Crystal record: Ba4SrAu2S7O (Cm)

This crystal was derived from Ba4SrAu2O8 (I4/mmm; itself a constructed crystal) by replacing 87.5% of the O by S in an ordered pattern.

How was it computed?
The geometry is from r2SCAN (our DFT code, 500 eV cutoff) under symmetry constraints. Single-point runs followed with G0W0@r2SCAN (VASP).

Computing times, on virtual CPUs of a shared AMD EPYC server
Method | k-points | One run
r2SCAN (our DFT code) | 5×5×5 | 6.1 min on 1 CPU
HSE06 (our DFT code) | 3×3×3 | 3 min on 2 CPUs
G0W0@r2SCAN (VASP) | 2×2×2 | not given
One run is the wall time to compute the 15-atom cell from scratch, at fixed geometry with those k-points, plus any analysis of its bands, orbitals and charges, which differs between methods.

The G0W0@r2SCAN gap is rough, as its basis and k-mesh aren't fully converged. The formation energy's elemental references include the S8 molecule.

Where are the atoms?
The crystal is monoclinic (Cm). Its primitive cell in fractional coordinates:
a, b, c = 8.009, 8.194, 8.194 Å; α, β, γ = 108.16°, 101.78°, 120°
S 0.489 0.222 0.267
S 0.4995 0.7705 0.7289
S 0.2383 0.9895 0.7466
S 0.7726 0.019 0.2521
S 0.9736 0.2392 0.7344
S 0.2383 0.4918 0.2489
S 0.7726 0.5205 0.7537
O 0.0012 0.7049 0.2963
Sr 0.9816 0.0131 0.9685
Ba 0.2759 0.2707 0.5388
Ba 0.7478 0.7261 0.4393
Ba 0.2759 0.7371 0.0052
Ba 0.7478 0.3085 0.0217
Au 0.7525 0.2503 0.5022
Au 0.2333 0.7368 0.4965

What does the calculation predict?
Band gap (eV): r2SCAN gives 0.48, G0W0@r2SCAN gives 1.62
Formation energy (eV/atom): r2SCAN gives −1.662
Volume per atom (Å³): r2SCAN gives 26.53

In r2SCAN the gap is direct; the valence edge is mainly S p; the conduction edge is mainly S p and Au d.

What is known of its stability?
At 0 K, PBEsol in our DFT code finds no imaginary vibration at the zone centre. Its r2SCAN energy of mixing from Ba4SrAu2O8 and Ba4SrAu2S8 in the I4/mmm structure is +32 meV/atom.